Relaxed structures: P-43m Cu3TaS4(110) on Fd-3m Ge(110)

1 cell of Cu3TaS4(110) on 2 of Ge(110), with [001] along [001]; the film is strained by +3.9% and +3.9% in the plane and −2.4% along its normal. The learned potential PET-MAD placed the film on the substrate, for up to three pairs of terminations. DFT then relaxed up to 6 Å on each side of the interface, with the rest of the substrate held and the rest of the film rigid, and the same atoms of each slab alone.

The strained slab of P-43m Cu3TaS4(110) alone (15 Cu, 20 S and 5 Ta atoms), relaxed in r2SCAN+rVV10:
40
Lattice="0 5.658 0 -8.0016 0 0 0 0 32" pbc="T T F"
S -5.375 0.107 6.65
Cu -3.588 4.521 7.011
S -7.488 2.909 8.449
Ta -5.686 4.308 8.448
Cu -5.623 1.477 8.541
S -3.753 2.954 8.57
Cu -7.691 4.261 10.329
Cu -3.742 4.362 10.406
S -5.729 5.62 10.355
S -1.695 5.631 10.378
Cu -1.694 1.447 12.244
S -7.818 2.931 12.241
S -3.564 2.917 12.243
Ta -1.69 4.273 12.239
Cu -7.688 4.315 14.121
Cu -3.682 4.318 14.12
S -5.68 5.627 14.134
S -1.68 5.625 14.107
Cu -5.695 1.447 16.003
S -7.564 2.917 16.002
S -3.817 2.931 16
Ta -5.691 4.273 15.998
Cu -7.683 4.318 17.879
Cu -3.687 4.315 17.88
S -5.681 5.625 17.866
S -1.679 5.627 17.893
Cu -1.694 1.447 19.762
S -7.818 2.931 19.759
S -3.564 2.917 19.761
Ta -1.69 4.273 19.757
Cu -3.743 4.382 21.586
S -1.698 5.629 21.619
Cu -7.706 4.259 21.662
S -5.739 5.611 21.659
S -3.757 2.945 23.413
Cu -5.622 1.472 23.453
S -7.485 2.9 23.53
Ta -5.688 4.3 23.559
Cu -3.544 4.559 24.918
S -5.33 0.114 25.339
